Relaxed structures: C2/c Bi2Ti4O11(201) on Fm-3m CaF2(111)

1 cell of Bi2Ti4O11(201) on 5 of CaF2(111), with [010] along [10-1]; the film is strained by +0.9% and −2.1% in the plane and +0.6% along its normal. The learned potential PET-MAD placed the film on the substrate, for up to three pairs of terminations. DFT then relaxed up to 6 Å on each side of the interface, with the rest of the substrate held and the rest of the film rigid, and the same atoms of each slab alone.

The interface (12 Bi, 30 Ca, 60 F, 66 O and 24 Ti atoms), relaxed in r2SCAN+rVV10:
192
Lattice="3.8374 0 0 -1.9187 16.6163 0 0 0 51.2" pbc="T T F"
F 0.004 0.002 6.868
F 1.923 3.325 6.868
F 0.004 6.649 6.868
F 1.923 9.972 6.868
F 0.004 13.295 6.868
Ca 1.921 1.106 7.677
Ca 0.002 4.429 7.677
Ca 1.921 7.752 7.677
Ca 0.002 11.076 7.677
Ca 1.921 14.399 7.677
F 0.004 2.216 8.467
F 1.923 5.539 8.467
F 0.004 8.862 8.467
F 1.923 12.185 8.467
F 0.004 15.509 8.467
F 1.919 1.107 10.01
F 0 4.431 10.01
F 1.919 7.754 10.01
F 0 11.077 10.01
F 1.919 14.4 10.01
Ca -0.004 2.215 10.794
Ca 1.915 5.538 10.794
Ca -0.004 8.861 10.794
Ca 1.915 12.185 10.794
Ca -0.004 15.508 10.794
F 1.919 3.322 11.582
F 0 6.645 11.582
F 1.919 9.968 11.582
F 0 13.291 11.582
F -1.919 16.615 11.582
F 0 2.216 13.153
F 1.919 5.539 13.153
F 0 8.862 13.153
F 1.919 12.185 13.153
F 0 15.508 13.153
Ca 0 0 13.937
Ca 1.919 3.323 13.937
Ca 0 6.646 13.937
Ca 1.919 9.97 13.937
Ca 0 13.293 13.937
F 1.919 1.108 14.72
F 0 4.431 14.72
F 1.919 7.754 14.72
F 0 11.078 14.72
F 1.919 14.401 14.72
F 0 0 16.286
F 1.919 3.323 16.286
F 0 6.646 16.286
F 1.919 9.97 16.286
F 0 13.293 16.286
Ca 1.919 1.108 17.07
Ca 0 4.431 17.07
Ca 1.919 7.754 17.07
Ca 0 11.078 17.07
Ca 1.919 14.401 17.07
F 0 2.216 17.853
F 1.919 5.539 17.853
F 0 8.862 17.853
F 1.919 12.185 17.853
F 0 15.508 17.853
F 1.881 1.062 19.437
F -0.005 4.412 19.406
F 1.94 7.769 19.405
F 0.031 11.107 19.418
F 1.914 14.434 19.451
Ca -0.03 2.195 20.182
Ca 1.929 5.545 20.165
Ca 0.035 8.886 20.166
Ca 1.956 12.217 20.244
Ca -0.041 15.481 20.273
F 1.892 3.291 20.934
F 0.022 6.638 20.927
F 1.967 10.008 20.96
F 0.054 13.298 21.046
F 3.744 0.017 21.12
F 0.08 8.861 22.449
F -0.038 2.303 22.534
F 1.968 5.466 22.469
F 2.009 12.282 22.602
F -0.199 15.422 22.649
Ca 1.914 3.379 23.239
Ca 0.052 6.681 23.269
Ca 2.032 9.868 23.275
Ca 3.702 0.135 23.444
Ca 0.1 13.219 23.569
F 1.974 7.667 23.825
F 0.135 10.945 24.012
F 1.819 1.29 24.07
F 0.079 4.464 24.182
F 0.495 15.348 25.012
O 2.204 12.99 25.233
O 0.065 6.686 25.728
O 2.204 9.46 25.733
O 2.071 4.508 26.093
Ti 0.185 4.927 26.265
Bi 0.206 10.671 26.438
O 0.173 2.89 26.485
O 2.195 0.818 26.757
Ti 2.086 2.637 26.871
Ti 2.19 13.366 26.94
Ti 0.252 15.643 26.933
Bi 2.335 7.758 26.972
O -1.616 15.381 26.986
O 0.281 13.645 27.149
O 2.183 11.531 27.596
O 0.202 8.94 27.765
O 0.187 5.377 28.059
O 2.124 2.801 28.611
O 0.264 15.844 28.943
O 2.209 13.48 29.197
O 0.24 11.257 29.515
Bi 0.022 0.572 29.554
Ti 2.113 11.573 29.56
O 2.146 9.569 29.73
Ti 0.226 5.611 29.871
O 0.173 7.403 29.978
Ti 0.244 9.267 29.966
O 2.143 5.306 30.151
Ti 2.091 3.377 30.418
O 0.222 3.601 30.392
Bi -0.041 14.267 30.457
O 2.22 1.436 30.802
O -1.688 15.654 30.996
O 2.184 12.043 31.379
O 0.256 9.419 31.781
O 0.295 5.812 32.162
O 2.121 3.42 32.377
Bi 2.448 7.14 32.681
O 0.278 1.253 32.789
Ti 2.22 1.526 32.809
O 0.272 16.165 32.949
Ti 2.174 12.193 33.185
O -1.564 14.033 33.19
Ti -1.657 15.874 33.204
O 0.271 11.901 33.438
Ti 0.302 9.926 33.579
O 2.193 10.198 33.598
Bi 0.525 4.315 33.705
O 0.201 8.033 34.01
O 2.212 5.641 34.223
O 2.18 2.03 34.606
O -1.655 16.021 35.009
O 2.15 12.414 35.39
O 0.319 10.024 35.606
Bi -0.005 13.743 35.909
O 2.166 7.857 36.016
Ti 0.218 8.129 36.038
O 0.252 6.152 36.176
Ti 2.179 2.18 36.411
O 2.089 4.02 36.416
Ti 2.182 5.861 36.432
O 0.253 1.888 36.665
O 2.166 0.185 36.826
Ti -1.697 16.529 36.806
Bi 1.918 10.916 36.932
O -1.597 14.635 37.237
O 0.231 12.244 37.451
O 0.266 8.632 37.834
O 2.174 6.008 38.236
O 2.213 2.401 38.617
O 0.203 0.009 38.832
Bi 0.656 3.874 39.125
O 0.273 14.525 39.219
Ti -1.579 14.701 39.253
O 2.188 12.771 39.367
O 0.349 10.646 39.617
Ti 0.265 12.415 39.596
Ti 0.27 8.741 39.667
O 2.203 8.476 39.865
Bi 2.341 0.811 40.003
O 0.298 6.767 40.01
Ti 2.264 6.5 40.11
O 2.14 4.591 40.47
O 0.274 2.194 40.69
O -1.653 15.359 41.043
O 0.266 12.739 41.385
O 0.213 9.012 41.823
O 2.302 6.587 42.014
Ti 0.279 2.418 42.538
Bi 1.855 10.292 42.495
O 0.263 4.36 42.671
O 2.184 2.701 42.806
Ti 2.164 4.787 42.812
Ti -1.648 15.481 42.823
O 0.26 0.682 43.133
Ti 0.24 13.116 43.134
O 0.276 15.186 43.188
O 2.194 13.544 43.401
Bi -0.165 7.495 43.528
O 0.36 11.438 43.735
O 2.067 8.817 43.955
O 2.26 5.563 44.318

The strained slab of C2/c Bi2Ti4O11(201) alone (12 Bi, 66 O and 24 Ti atoms), relaxed in r2SCAN+rVV10:
102
Lattice="3.8374 0 0 -1.9187 16.6163 0 0 0 33.6" pbc="T T F"
O 2.116 12.511 7.289
O 2.292 9.22 7.672
O 0.153 6.635 7.899
Bi 0.686 10.539 8.087
O 2.165 4.508 8.199
O 0.247 2.881 8.443
O 2.183 0.767 8.496
Ti 0.282 4.94 8.463
Ti 2.169 2.58 8.793
Ti 2.19 13.273 8.796
O -1.662 15.359 8.807
O 0.258 13.707 8.952
Bi 2.515 7.761 9.143
Ti 0.227 15.637 9.069
O 2.049 11.463 9.588
O 0.314 9.054 9.78
O 0.253 5.305 10.221
O 2.171 2.68 10.58
O 0.244 15.864 10.922
O 2.23 13.47 11.135
Ti 2.112 11.558 11.495
Bi 0.073 0.635 11.612
O 0.229 11.289 11.591
O 2.162 9.578 11.735
Ti 0.259 9.316 11.941
Ti 0.249 5.64 12.01
O 0.166 7.419 11.978
O 2.166 5.286 12.235
Ti 2.11 3.358 12.359
O 0.24 3.531 12.393
Bi -0.129 14.197 12.485
O 2.198 1.409 12.803
O -1.68 15.665 12.989
O 2.192 12.053 13.372
O 0.263 9.429 13.774
O 0.302 5.822 14.155
O 2.129 3.43 14.37
Bi 2.456 7.15 14.674
O 0.285 1.264 14.782
Ti 2.228 1.537 14.803
O 0.28 16.175 14.943
Ti 2.182 12.204 15.178
O -1.556 14.044 15.183
Ti -1.65 15.885 15.197
O 0.278 11.912 15.431
Ti 0.31 9.936 15.572
O 2.201 10.209 15.591
Bi 0.533 4.325 15.698
O 0.209 8.044 16.003
O 2.22 5.651 16.216
O 2.188 2.04 16.599
O -1.647 16.032 17.002
O 2.158 12.424 17.383
O 0.327 10.034 17.599
Bi 0.003 13.753 17.902
O 2.173 7.867 18.009
Ti 0.226 8.14 18.031
O 0.26 6.162 18.169
Ti 2.187 2.19 18.404
O 2.096 4.031 18.41
Ti 2.189 5.872 18.425
O 0.261 1.899 18.659
O 2.173 0.196 18.819
Ti -1.689 16.54 18.799
Bi 1.925 10.926 18.925
O -1.589 14.645 19.23
O 0.238 12.254 19.444
O 0.273 8.643 19.827
O 2.182 6.019 20.229
O 2.221 2.412 20.61
O 0.211 0.019 20.825
Bi 0.663 3.885 21.119
O 0.281 14.535 21.212
Ti -1.571 14.711 21.246
O 2.196 12.781 21.36
O 0.356 10.656 21.61
Ti 0.272 12.425 21.589
Ti 0.278 8.752 21.66
O 2.21 8.487 21.858
Bi 2.349 0.822 21.996
O 0.305 6.778 22.003
Ti 2.272 6.511 22.103
O 2.148 4.601 22.463
O 0.282 2.204 22.683
O -1.645 15.369 23.036
O 0.274 12.75 23.378
O 0.221 9.023 23.816
O 2.31 6.597 24.008
Ti 0.287 2.429 24.531
Bi 1.863 10.303 24.488
O 0.271 4.37 24.664
O 2.192 2.712 24.799
Ti 2.172 4.797 24.805
Ti -1.64 15.491 24.816
O 0.268 0.692 25.126
Ti 0.248 13.127 25.127
O 0.284 15.196 25.181
O 2.202 13.555 25.394
Bi -0.158 7.505 25.521
O 0.368 11.448 25.728
O 2.075 8.827 25.948
O 2.267 5.574 26.311
